Relaxed structures from a DFT study of these cases:
- an N vacancy with added H near the interface of Si3N4 on Si(001)
- an N vacancy near the interface of Si3N4 on Si(001)

They can include metastable forms and reference structures, such as a clean host or a free molecule. Learned potentials proposed many of the starting structures, and made any amorphous part.

A periodic cell (H19N71Si163, charge +2), relaxed in HSE06:
253
Lattice="11.5491 0 0 0 11.5491 0 0.5542 0.4135 28.1478" pbc="T T T"
N 6.833 3.502 0.035
Si 6.536 8.92 0.048
N 11.386 4.979 0.072
N 6.532 10.609 0.128
H 0.059 5.958 0.201
N 4.017 3.928 0.464
N 4.144 0.214 0.579
Si 9.694 0.431 0.799
Si 9.92 4.517 0.976
Si 9.696 8.438 0.982
Si 2.461 3.453 1.137
Si 5.618 3.789 1.216
Si 2.539 11.517 1.247
Si 2.808 7.727 1.354
Si 5.631 11.401 1.416
Si 5.196 7.824 1.571
Si 9.963 2.351 2.214
Si 2.117 5.662 2.344
Si 9.769 6.365 2.367
Si 5.88 5.799 2.511
Si 9.623 10.194 2.482
Si 5.982 1.913 2.577
Si 2.165 9.644 2.594
Si 2.262 1.81 2.707
Si 5.713 9.677 2.94
Si 8.033 2.176 3.715
Si 0.185 6.07 3.7
Si 0.2 2.167 3.787
Si 7.874 6.059 3.767
Si 0.098 9.902 3.769
Si 3.962 5.787 3.885
Si 7.824 9.866 3.956
Si 4.143 1.953 4.054
Si 3.841 9.757 4.231
Si 0.193 4.132 5.11
Si 7.939 4.097 5.109
Si 0.177 7.947 5.14
Si 0.173 0.25 5.189
Si 7.903 0.298 5.215
Si 7.866 7.905 5.232
Si 4.057 3.952 5.302
Si 3.96 7.72 5.317
Si 4.011 0.152 5.493
Si 9.839 4.095 6.51
Si 9.82 7.896 6.548
Si 9.82 0.222 6.588
Si 2.079 4.071 6.565
Si 6.036 4.07 6.553
Si 2.037 7.881 6.614
Si 5.948 7.88 6.589
Si 2.022 0.245 6.683
Si 6.026 0.234 6.668
Si 9.832 2.192 7.906
Si 5.999 5.979 7.945
Si 9.833 5.989 7.929
Si 9.826 9.819 7.934
Si 2.063 2.197 7.985
Si 6 2.19 7.969
Si 2.087 5.974 7.967
Si 2.09 9.815 7.964
Si 5.997 9.812 7.952
Si 4.04 2.211 9.288
Si 7.933 2.204 9.302
Si 11.707 2.208 9.337
Si 0.184 5.988 9.327
Si 4.059 6.02 9.285
Si 7.911 6.006 9.306
Si 0.188 9.81 9.332
Si 4.051 9.846 9.283
Si 7.908 9.821 9.319
Si 4.061 0.247 10.592
Si 11.745 0.24 10.613
Si 7.928 0.257 10.608
Si 4.067 4.13 10.673
Si 7.908 4.116 10.697
Si 11.743 4.119 10.729
Si 4.073 7.934 10.679
Si 7.904 7.908 10.7
Si 11.753 7.888 10.718
Si 2.138 0.281 11.936
Si 5.99 0.292 11.934
Si 9.844 0.212 11.972
Si 2.164 4.175 12.046
Si 5.976 4.123 12.068
Si 9.817 4.141 12.069
Si 2.161 7.93 12.065
Si 5.981 7.941 12.087
Si 9.817 7.894 12.068
Si 2.227 2.208 13.294
Si 9.854 2.15 13.283
Si 2.118 9.935 13.306
Si 6.075 9.968 13.318
Si 5.965 2.16 13.374
Si 9.835 9.852 13.354
Si 2.185 6.04 13.525
Si 5.958 6.015 13.502
Si 9.779 6.024 13.512
Si 0.287 2.211 14.543
Si 4.094 10.073 14.54
Si 7.951 2.037 14.62
Si 11.762 9.878 14.7
Si 4.046 2.259 14.801
Si 11.754 6.122 14.817
Si 7.965 9.866 14.76
Si 7.843 5.965 14.915
Si 4.094 6.068 14.998
Si 11.735 0.352 15.918
Si 7.866 3.844 16.048
Si 11.676 4.065 15.97
Si 4.158 8.29 15.963
Si 8.079 0.243 16.142
Si 4.136 0.309 16.114
Si 7.819 7.971 16.181
Si 11.812 8.05 16.207
Si 4.151 4.016 16.454
Si 9.819 3.372 17.221
Si 2.057 11.55 17.232
Si 2.326 8.562 17.339
H 9.73 9.908 17.324
Si 10.044 0.978 17.407
Si 1.931 4.201 17.413
Si 9.771 8.401 17.381
Si 6.124 11.722 17.416
Si 5.921 8.571 17.483
Si 6.213 3.26 17.663
N 1.917 10.132 18.197
N 6.072 10.166 18.215
N 6.26 1.596 18.446
H 1.551 1.245 18.528
N 2.773 7.303 18.467
N 5.641 7.379 18.71
N 9.754 4.109 18.83
H 11.652 7.251 18.884
N 6.641 4.342 18.976
N 1.328 4.495 18.986
H 6.449 6.821 18.958
H 6.748 10.106 18.985
N 10.604 0.617 19.064
N 4.01 5.059 19.436
Si 4.199 6.79 19.39
Si 1.418 7.331 19.544
Si 8.206 4.046 19.7
Si 11.253 4.191 19.727
Si 9.724 8.624 19.721
Si 0.541 1.186 19.836
Si 1.185 10.066 19.823
N 11.076 9.688 19.948
Si 6.396 1.66 20.221
Si 5.359 4.25 20.208
N 8.636 9.969 20.232
Si 10.002 11.013 20.226
Si 2.487 4.903 20.306
N 11.823 2.711 20.46
N 1.884 8.732 20.464
N 7.807 2.577 20.594
N 5.076 2.655 20.697
N 1.748 6.335 20.837
N 1.402 11.525 20.767
H 3.952 10.227 20.852
N 9.156 7.626 21.029
N 8.401 4.954 21.143
N 4.194 7.107 21.177
N 10.959 4.935 21.264
H 5.929 8.444 21.321
N 5.968 0.51 21.489
Si 2.644 7.707 21.544
H 10.087 11.761 21.486
N 5.776 5.027 21.683
H 6.554 5.671 21.651
Si 9.591 6.054 21.742
Si 8.219 9.062 21.695
N 3.08 4.327 21.807
N 6.501 9.132 21.807
N 3.916 10.394 21.856
Si 11.2 3.311 21.971
Si 8.302 3.475 22.009
Si 4.866 1.738 22.155
Si 4.296 5.645 22.228
Si 2.58 11.459 22.225
N 3.144 1.533 22.32
Si 5.633 10.537 22.309
N 9.758 2.619 22.376
H 11.528 8.728 22.511
Si 2.494 3.053 22.825
H 11.015 11.366 22.872
N 11.269 7.892 23.021
N 0.807 2.936 23.129
N 2.391 8.06 23.107
N 8.911 9.434 23.273
N 9.307 6.32 23.464
N 8.007 3.716 23.713
N 5.41 1.984 23.806
N 2.036 10.81 23.779
N 8.195 0.866 23.88
Si 9.102 2.319 23.925
N 4.208 5.903 23.913
Si 1.085 7.385 23.913
Si 9.803 8.001 23.866
N 10.85 11.42 23.869
N 5.997 10.791 24.011
N 1.359 5.745 24.056
Si 9.183 10.996 24.214
H 4.377 7.882 24.299
Si 2.627 9.226 24.319
N 3.048 3.477 24.362
Si 6.557 0.835 24.459
H 0.595 5.228 24.481
Si 8.386 5.23 24.507
Si 2.812 5.158 24.74
N 4.258 8.806 24.699
Si 11.994 2.704 24.796
Si 0.767 11.501 24.804
N 7.041 6.221 24.89
Si 5.484 5.588 25.023
N 10.296 2.456 25.058
Si 4.437 2.743 25.069
N 1.362 8.401 25.299
Si 5.53 9.731 25.307
N 1.285 1.449 25.52
N 10.086 8.355 25.573
N 5.199 4.092 25.781
N 11.953 4.051 25.85
N 8.778 10.78 25.883
N 9.106 4.795 26.03
N 6.555 0.97 26.193
N 11.909 10.67 26.179
N 3.904 1.678 26.307
Si 10.325 3.658 26.252
N 6.96 8.789 26.286
Si 11.645 9 26.278
Si 6.762 7.023 26.443
Si 8.797 9.17 26.377
N 2.796 5.309 26.47
N 4.738 10.536 26.55
N 5.181 6.473 26.551
Si 2.289 1.681 26.943
Si 5.022 0.595 27.012
H 4.027 9.997 27.025
Si 7.982 11.901 27.045
Si 1.401 4.534 27.135
Si 4.418 5.027 27.065
H 10.341 3.201 27.642
Si 8.573 5.031 27.69
N 7.791 6.538 27.679
N 9.023 1.298 27.893
N 2.051 3.156 27.924
Si 11.989 11.04 27.853
N 11.582 9.212 28.041
N 2.019 11.865 28.014
H 7.715 2.946 28.132
H 8.361 7.273 28.085
H 2.989 8.334 28.071
N 8.815 8.958 28.082

A periodic cell (H19N71Si163, charge +1, net moment 1 μB), relaxed in HSE06:
253
Lattice="11.5491 0 0 0 11.5491 0 0.5542 0.4135 28.1478" pbc="T T T"
N 6.864 3.53 0.028
Si 6.56 8.945 0.035
N 11.409 5.005 0.094
N 6.552 10.632 0.119
H 0.085 5.982 0.233
N 4.043 3.941 0.463
N 4.159 0.224 0.571
Si 9.711 0.449 0.796
Si 9.93 4.547 0.979
Si 9.717 8.464 0.967
Si 2.489 3.463 1.139
Si 5.644 3.802 1.209
Si 2.554 11.522 1.236
Si 2.829 7.729 1.342
Si 5.647 11.413 1.407
Si 5.22 7.836 1.557
Si 9.973 2.364 2.211
Si 2.136 5.665 2.339
Si 9.781 6.388 2.369
Si 5.896 5.809 2.506
Si 9.638 10.205 2.479
Si 5.998 1.92 2.569
Si 2.179 9.645 2.581
Si 2.278 1.811 2.7
Si 5.726 9.684 2.93
Si 8.044 2.169 3.714
Si 0.198 6.065 3.692
Si 0.212 2.159 3.778
Si 7.886 6.057 3.765
Si 0.112 9.893 3.759
Si 3.977 5.781 3.881
Si 4.158 1.943 4.049
Si 7.836 9.858 3.95
Si 3.853 9.748 4.222
Si 0.2 4.12 5.098
Si 7.945 4.088 5.106
Si 0.186 7.938 5.131
Si 0.181 0.237 5.18
Si 7.91 0.283 5.215
Si 7.87 7.896 5.233
Si 4.064 3.94 5.295
Si 3.967 7.71 5.309
Si 4.021 0.138 5.488
Si 9.848 4.072 6.501
Si 9.829 7.875 6.54
Si 9.829 0.198 6.584
Si 2.08 4.048 6.553
Si 6.039 4.049 6.55
Si 2.04 7.863 6.603
Si 5.948 7.856 6.589
Si 2.028 0.222 6.677
Si 6.031 0.207 6.671
Si 9.836 2.168 7.899
Si 2.078 5.95 7.95
Si 5.992 5.951 7.948
Si 9.839 5.963 7.917
Si 9.832 9.791 7.93
Si 2.06 2.172 7.975
Si 6 2.166 7.967
Si 2.089 9.788 7.959
Si 5.994 9.779 7.957
Si 4.032 2.176 9.28
Si 7.937 2.172 9.296
Si 11.708 2.173 9.335
Si 0.184 5.954 9.323
Si 4.035 5.98 9.275
Si 7.919 5.968 9.291
Si 0.19 9.772 9.333
Si 4.043 9.801 9.286
Si 7.912 9.774 9.312
Si 4.046 0.209 10.58
Si 7.923 0.212 10.587
Si 11.741 0.201 10.611
Si 4.03 4.09 10.666
Si 7.911 4.085 10.691
Si 11.739 4.083 10.725
Si 11.753 7.846 10.723
Si 4.048 7.879 10.68
Si 7.916 7.855 10.695
Si 2.131 0.234 11.938
Si 5.982 0.248 11.904
Si 5.953 4.099 12.023
Si 9.829 11.706 11.958
Si 2.139 4.109 12.073
Si 9.821 4.099 12.071
Si 9.825 7.835 12.082
Si 2.145 7.869 12.093
Si 5.976 7.861 12.051
Si 6.059 9.887 13.242
Si 2.177 2.134 13.333
Si 5.922 2.143 13.306
Si 9.832 2.092 13.26
Si 2.109 9.892 13.313
Si 9.834 9.801 13.354
Si 5.945 5.952 13.499
Si 9.806 5.965 13.543
Si 2.17 5.968 13.562
Si 7.89 2.029 14.537
Si 4.117 10.008 14.499
Si 11.764 2.08 14.582
Si 7.915 9.774 14.694
Si 11.756 9.839 14.722
Si 4.051 2.223 14.773
Si 7.841 5.878 14.903
Si 11.763 6.009 14.906
Si 4.095 5.999 15.022
Si 4.165 8.247 15.95
Si 4.135 0.258 16.037
Si 11.632 0.262 16.039
Si 11.672 3.897 16.028
Si 7.931 11.749 15.969
Si 7.887 3.764 16.06
Si 7.802 7.89 16.143
Si 11.855 8.013 16.22
Si 4.127 3.939 16.464
H 9.642 9.828 17.155
Si 2.107 11.597 17.171
Si 9.804 3.186 17.283
Si 9.771 8.333 17.298
Si 9.739 0.726 17.4
Si 2.381 8.627 17.368
Si 6.087 11.706 17.393
Si 1.934 3.792 17.472
Si 5.932 8.54 17.464
Si 6.212 3.232 17.651
N 6.103 10.14 18.175
N 2.099 10.208 18.22
N 6.286 1.568 18.453
N 2.781 7.379 18.511
N 5.653 7.377 18.723
H 6.405 6.706 18.841
H 0.542 0.934 18.868
N 9.787 4.018 18.858
H 11.61 7.184 18.852
H 6.827 10.088 18.903
N 6.658 4.333 18.957
N 1.352 4.462 18.97
N 4.024 5.083 19.427
Si 4.19 6.818 19.401
Si 1.372 7.328 19.517
N 11.094 9.912 19.493
Si 9.813 8.681 19.61
Si 9.838 11.129 19.568
Si 8.228 4.064 19.695
Si 11.306 4.172 19.744
Si 1.226 10.159 19.774
N 8.66 9.968 20.073
Si 6.41 1.69 20.227
Si 5.371 4.283 20.195
Si 2.492 4.899 20.278
Si 11.941 1.13 20.358
N 1.669 8.731 20.492
N 7.81 2.629 20.641
N 11.909 2.796 20.614
N 5.093 2.69 20.704
N 10.361 0.611 20.796
N 1.747 6.334 20.803
H 3.998 10.271 20.885
N 1.537 11.483 20.9
N 9.308 7.727 20.985
H 9.762 1.371 21.117
N 8.403 5.047 21.102
H 6.098 8.642 21.071
N 10.972 5.029 21.242
N 4.155 7.155 21.171
N 5.991 0.548 21.499
Si 2.583 7.733 21.517
H 6.522 5.776 21.6
Si 8.33 9.161 21.606
N 5.781 5.09 21.661
Si 9.623 6.133 21.693
N 3.088 4.357 21.808
N 6.606 9.191 21.76
N 3.989 10.393 21.897
Si 11.229 3.475 22.04
Si 8.272 3.604 22.026
Si 4.883 1.772 22.164
Si 4.286 5.693 22.212
Si 5.703 10.56 22.305
Si 2.653 11.451 22.282
N 3.172 1.555 22.37
N 9.758 2.805 22.415
H 11.591 8.755 22.5
Si 2.509 3.085 22.837
H 11.002 11.508 22.822
N 11.308 7.944 23.035
N 2.406 8.086 23.102
N 0.819 3.015 23.189
N 8.97 9.52 23.218
N 9.302 6.398 23.422
N 7.969 3.806 23.735
N 5.441 2.016 23.814
Si 9.824 8.072 23.83
N 2.106 10.829 23.844
N 10.89 11.498 23.835
N 8.223 0.937 23.865
Si 9.088 2.416 23.934
N 4.224 5.935 23.91
Si 1.108 7.416 23.926
N 6.058 10.809 24.008
N 1.372 5.775 24.081
Si 9.227 11.066 24.184
H 4.434 7.915 24.252
Si 2.666 9.235 24.331
N 3.08 3.513 24.37
Si 6.588 0.867 24.451
H 0.617 5.266 24.531
Si 8.396 5.322 24.495
Si 2.835 5.189 24.745
N 4.3 8.817 24.697
Si 11.989 2.737 24.83
Si 0.796 11.529 24.793
N 7.047 6.293 24.892
Si 5.499 5.631 25.019
N 10.283 2.517 25.074
Si 4.466 2.779 25.069
N 1.397 8.419 25.318
Si 5.562 9.758 25.296
N 1.292 1.48 25.532
N 10.098 8.396 25.549
N 5.229 4.13 25.782
N 11.96 4.082 25.886
N 8.798 10.824 25.853
N 9.127 4.887 26.02
N 6.577 1 26.189
N 11.897 10.703 26.162
N 3.926 1.714 26.309
Si 10.322 3.727 26.256
N 6.982 8.83 26.286
Si 11.662 9.029 26.263
Si 6.769 7.066 26.449
Si 8.819 9.216 26.355
N 2.817 5.33 26.481
N 4.756 10.566 26.529
N 5.194 6.506 26.561
Si 2.31 1.707 26.941
Si 5.041 0.621 27.002
H 4.043 10.028 27
Si 8.002 11.928 27.033
Si 4.442 5.052 27.066
Si 1.424 4.562 27.154
H 10.281 3.249 27.639
Si 8.587 5.081 27.686
N 7.789 6.579 27.696
Si 12.001 11.064 27.837
N 9.04 1.316 27.895
N 2.071 3.175 27.933
N 11.604 9.236 28.029
N 2.037 11.881 28.001
H 7.755 2.977 28.12
H 8.381 7.312 28.073
H 3.006 8.332 28.06
N 8.842 8.993 28.062

A periodic cell (H19N71Si163), relaxed in HSE06:
253
Lattice="11.5491 0 0 0 11.5491 0 0.5542 0.4135 28.1478" pbc="T T T"
N 6.854 3.526 0.031
Si 6.548 8.938 0.031
N 11.398 5.001 0.097
N 6.539 10.625 0.118
H 0.072 5.979 0.234
N 4.032 3.938 0.46
N 4.148 0.22 0.569
Si 9.698 0.441 0.799
Si 9.918 4.543 0.981
Si 9.705 8.457 0.966
Si 2.478 3.461 1.139
Si 5.632 3.799 1.21
Si 2.544 11.52 1.237
Si 2.819 7.726 1.349
Si 5.636 11.408 1.406
Si 5.21 7.832 1.56
Si 9.961 2.358 2.215
Si 2.127 5.661 2.345
Si 9.771 6.382 2.373
Si 5.885 5.805 2.51
Si 9.628 10.197 2.482
Si 5.987 1.915 2.572
Si 2.171 9.644 2.587
Si 2.269 1.808 2.703
Si 5.717 9.681 2.932
Si 8.033 2.162 3.721
Si 0.188 6.06 3.699
Si 0.202 2.153 3.783
Si 7.876 6.051 3.771
Si 0.102 9.888 3.766
Si 3.968 5.775 3.888
Si 7.827 9.852 3.956
Si 4.148 1.937 4.056
Si 3.846 9.744 4.228
Si 0.192 4.115 5.106
Si 7.937 4.082 5.115
Si 0.178 7.932 5.138
Si 0.173 0.232 5.191
Si 7.902 0.277 5.225
Si 7.861 7.889 5.24
Si 4.056 3.935 5.304
Si 3.959 7.705 5.317
Si 4.015 0.133 5.499
Si 9.84 4.068 6.512
Si 9.822 7.869 6.548
Si 9.821 0.193 6.597
Si 2.073 4.042 6.563
Si 6.032 4.043 6.561
Si 5.941 7.848 6.599
Si 2.033 7.857 6.612
Si 2.021 0.215 6.688
Si 6.026 0.199 6.687
Si 9.831 2.164 7.913
Si 9.833 5.959 7.93
Si 9.826 9.782 7.943
Si 2.054 2.167 7.987
Si 5.996 2.162 7.982
Si 2.072 5.944 7.961
Si 5.986 5.945 7.961
Si 2.084 9.78 7.972
Si 5.991 9.768 7.972
Si 4.027 2.172 9.294
Si 7.933 2.171 9.314
Si 11.703 2.169 9.349
Si 11.729 5.949 9.337
Si 4.029 5.974 9.29
Si 7.913 5.966 9.306
Si 0.185 9.762 9.348
Si 4.038 9.791 9.302
Si 7.91 9.758 9.331
Si 4.042 0.203 10.591
Si 7.921 0.203 10.593
Si 11.739 0.193 10.623
Si 4.025 4.087 10.684
Si 7.909 4.089 10.712
Si 11.739 4.08 10.743
Si 7.915 7.84 10.728
Si 11.752 7.838 10.744
Si 4.043 7.87 10.701
Si 5.982 0.241 11.909
Si 2.129 0.228 11.952
Si 5.948 4.104 12.042
Si 9.823 11.695 11.964
Si 2.135 4.103 12.097
Si 9.823 4.101 12.094
Si 9.831 7.816 12.116
Si 2.143 7.859 12.119
Si 5.969 7.852 12.079
Si 5.924 2.138 13.306
Si 9.829 2.084 13.26
Si 2.106 9.886 13.33
Si 6.045 9.887 13.258
Si 2.172 2.125 13.351
Si 9.838 9.795 13.368
Si 5.928 5.947 13.541
Si 9.84 5.949 13.598
Si 2.173 5.961 13.596
Si 7.89 2.025 14.54
Si 4.11 10.026 14.524
Si 11.746 2.063 14.586
Si 7.911 9.775 14.698
Si 11.751 9.847 14.737
Si 4.066 2.218 14.772
Si 7.846 5.868 14.918
Si 11.803 5.972 14.993
Si 4.077 5.979 15.084
Si 4.147 8.266 15.971
Si 7.926 11.749 15.976
Si 4.089 0.271 16.06
Si 11.678 0.252 16.058
Si 7.903 3.755 16.071
Si 11.767 3.827 16.094
Si 7.801 7.888 16.146
Si 0.333 8.04 16.248
Si 4.074 3.886 16.505
H 9.627 9.824 17.169
Si 2.101 0.364 17.323
Si 9.831 3.172 17.277
Si 9.777 8.329 17.294
Si 9.75 0.715 17.388
Si 2.394 8.784 17.408
Si 6.065 11.714 17.381
Si 5.931 8.55 17.466
Si 6.202 3.233 17.639
Si 1.964 3.293 17.593
N 6.1 10.15 18.172
N 2.108 10.364 18.276
N 6.28 1.568 18.453
N 2.809 7.469 18.503
N 5.668 7.397 18.741
H 6.41 6.712 18.84
H 11.625 7.172 18.797
H 0.406 0.826 18.936
N 9.796 3.999 18.86
H 6.837 10.101 18.887
N 1.382 4.335 18.972
N 6.667 4.33 18.953
N 4.036 5.108 19.415
Si 4.19 6.845 19.396
Si 1.379 7.347 19.467
N 11.073 9.908 19.505
Si 9.806 8.668 19.605
Si 9.804 11.117 19.56
Si 8.237 4.051 19.688
Si 11.329 4.129 19.738
Si 1.206 10.187 19.786
N 8.63 9.938 20.053
Si 6.399 1.695 20.216
Si 5.375 4.3 20.181
Si 2.49 4.883 20.227
Si 11.855 1.083 20.416
N 1.635 8.734 20.482
N 7.803 2.623 20.645
N 11.85 2.741 20.635
N 5.088 2.706 20.702
N 1.743 6.328 20.738
N 10.274 0.56 20.85
H 3.96 10.258 20.895
N 9.302 7.716 20.988
H 6.087 8.663 21.047
N 1.477 11.473 20.966
H 9.67 1.326 21.14
N 8.401 5.038 21.1
N 10.977 5.011 21.237
N 4.138 7.167 21.173
N 5.975 0.554 21.495
Si 2.552 7.723 21.492
H 6.503 5.799 21.599
Si 8.313 9.152 21.593
N 5.773 5.102 21.658
Si 9.626 6.118 21.684
N 3.069 4.368 21.792
N 6.588 9.193 21.757
N 3.968 10.403 21.904
Si 11.206 3.463 22.042
Si 8.253 3.603 22.026
Si 4.87 1.781 22.154
Si 4.266 5.698 22.196
Si 5.686 10.566 22.295
Si 2.634 11.46 22.294
N 3.16 1.563 22.367
N 9.736 2.81 22.434
H 11.572 8.733 22.468
Si 2.493 3.096 22.821
H 10.988 11.487 22.828
N 11.291 7.94 23.032
N 2.384 8.084 23.085
N 0.804 3.018 23.193
N 8.95 9.514 23.215
N 9.294 6.387 23.42
N 7.941 3.804 23.741
N 5.426 2.014 23.812
Si 9.807 8.066 23.82
N 10.877 11.488 23.841
N 8.208 0.934 23.872
Si 9.065 2.418 23.943
N 4.21 5.934 23.903
Si 1.092 7.415 23.917
N 2.101 10.833 23.861
N 6.041 10.808 24.004
N 1.359 5.775 24.079
H 4.421 7.911 24.24
Si 9.211 11.059 24.18
Si 2.651 9.23 24.316
Si 6.571 0.864 24.447
N 3.065 3.513 24.362
H 0.601 5.263 24.519
Si 8.382 5.319 24.49
Si 2.822 5.188 24.737
N 4.283 8.81 24.691
Si 11.973 2.735 24.829
Si 0.783 11.525 24.798
N 7.034 6.292 24.892
Si 5.484 5.628 25.01
N 10.266 2.512 25.081
Si 4.449 2.777 25.06
N 1.384 8.416 25.311
Si 5.543 9.755 25.287
N 1.273 1.479 25.539
N 10.085 8.391 25.544
N 5.215 4.127 25.777
N 11.945 4.079 25.888
N 8.784 10.818 25.853
N 9.113 4.884 26.021
N 6.562 0.995 26.189
N 11.884 10.698 26.167
N 3.911 1.713 26.308
Si 10.308 3.724 26.257
N 6.968 8.825 26.287
Si 11.65 9.023 26.258
Si 6.754 7.061 26.446
Si 8.807 9.21 26.352
N 2.804 5.325 26.478
N 4.742 10.561 26.527
N 5.179 6.503 26.557
Si 2.295 1.705 26.941
Si 5.026 0.618 26.998
H 4.022 10.026 26.99
Si 7.988 11.922 27.03
Si 4.429 5.048 27.061
Si 1.412 4.559 27.153
H 10.266 3.25 27.642
Si 8.574 5.079 27.686
N 7.772 6.574 27.697
Si 11.99 11.057 27.839
N 9.026 1.307 27.898
N 2.058 3.174 27.936
N 11.593 9.228 28.029
N 2.024 11.878 28.004
H 7.744 2.973 28.123
H 8.364 7.308 28.073
H 2.994 8.329 28.068
N 8.831 8.987 28.06
